Relaxed crystal structures

Ti3NiCu2 (P4/mmm), relaxed in r2SCAN:
{"group": "P4/mmm", "cell": {"a": 3.022, "c": 9.258}, "sites": [["Ni", "1a", 0, 0, 0], ["Ti", "2h", 0.5, 0.5, 0.1614], ["Cu", "2g", 0, 0, 0.3259], ["Ti", "1d", 0.5, 0.5, 0.5]]}

Nb3CuPb (P4/nmm), relaxed in r2SCAN:
{"group": "P4/nmm", "origin": 2, "cell": {"a": 3.338, "c": 17.386}, "sites": [["Cu", "2c", 0.25, 0.25, 0.0353], ["Nb", "2c", 0.25, 0.25, 0.8822], ["Nb", "2c", 0.25, 0.25, 0.2055], ["Nb", "2c", 0.25, 0.25, 0.7095], ["Pb", "2c", 0.25, 0.25, 0.4095]]}

Ni3Cu2Be4Zn2 (I4/mmm), relaxed in r2SCAN:
{"group": "I4/mmm", "cell": {"a": 2.63, "c": 31.733}, "sites": [["Ni", "2a", 0, 0, 0], ["Be", "4e", 0, 0, 0.4596], ["Ni", "4e", 0, 0, 0.0804], ["Be", "4e", 0, 0, 0.3808], ["Cu", "4e", 0, 0, 0.1627], ["Zn", "4e", 0, 0, 0.2811]]}

Ti4Ni2Cu2Hg3 (I4/mmm), relaxed in r2SCAN:
{"group": "I4/mmm", "cell": {"a": 3.101, "c": 35.944}, "sites": [["Hg", "2a", 0, 0, 0], ["Ti", "4e", 0, 0, 0.4471], ["Ni", "4e", 0, 0, 0.0871], ["Cu", "4e", 0, 0, 0.3767], ["Ti", "4e", 0, 0, 0.1631], ["Hg", "4e", 0, 0, 0.2822]]}

Zr3Cu2As2Te2 (P-3m1), relaxed in PBEsol:
{"group": "P-3m1", "cell": {"a": 3.827, "c": 14.489}, "sites": [["Zr", "1a", 0, 0, 0], ["As", "2d", "1/3", "2/3", 0.1125], ["Zr", "2c", 0, 0, 0.2224], ["Te", "2d", "1/3", "2/3", 0.6423], ["Cu", "2d", "1/3", "2/3", 0.4587]]}

Zr3Cu2As2Te2 (R-3m), relaxed in PBEsol:
{"group": "R-3m", "cell": {"a": 4.044, "c": 38.477}, "sites": [["Zr", "3a", 0, 0, 0], ["As", "6c", 0, 0, 0.3704], ["Zr", "6c", 0, 0, 0.2647], ["Te", "6c", 0, 0, 0.1182], ["Cu", "6c", 0, 0, 0.1847]]}

Ni2Cu2Be3Ge (P4/mmm), relaxed in r2SCAN:
{"group": "P4/mmm", "cell": {"a": 2.713, "c": 11.216}, "sites": [["Be", "1a", 0, 0, 0], ["Ni", "2h", 0.5, 0.5, 0.1111], ["Be", "2g", 0, 0, 0.2111], ["Cu", "2h", 0.5, 0.5, 0.3352], ["Ge", "1b", 0, 0, 0.5]]}

Ni3Cu2Be5Ga2 (I4mm), relaxed in r2SCAN:
{"group": "I4mm", "cell": {"a": 2.69, "c": 34.12}, "sites": [["Ga", "2a", 0, 0, 0], ["Cu", "2a", 0, 0, 0.5495], ["Be", "2a", 0, 0, 0.0901], ["Ni", "2a", 0, 0, 0.6245], ["Be", "2a", 0, 0, 0.1599], ["Be", "2a", 0, 0, 0.6947], ["Ni", "2a", 0, 0, 0.2299], ["Be", "2a", 0, 0, 0.7665], ["Ni", "2a", 0, 0, 0.3037], ["Be", "2a", 0, 0, 0.838], ["Cu", "2a", 0, 0, 0.3783], ["Ga", "2a", 0, 0, 0.9277]]}

Ni3Cu2Be4Zn2 (I4/mmm), no spin, relaxed in r2SCAN:
{"group": "I4/mmm", "cell": {"a": 2.63, "c": 31.738}, "sites": [["Ni", "2a", 0, 0, 0], ["Be", "4e", 0, 0, 0.4595], ["Ni", "4e", 0, 0, 0.0804], ["Be", "4e", 0, 0, 0.3808], ["Cu", "4e", 0, 0, 0.1627], ["Zn", "4e", 0, 0, 0.2811]]}
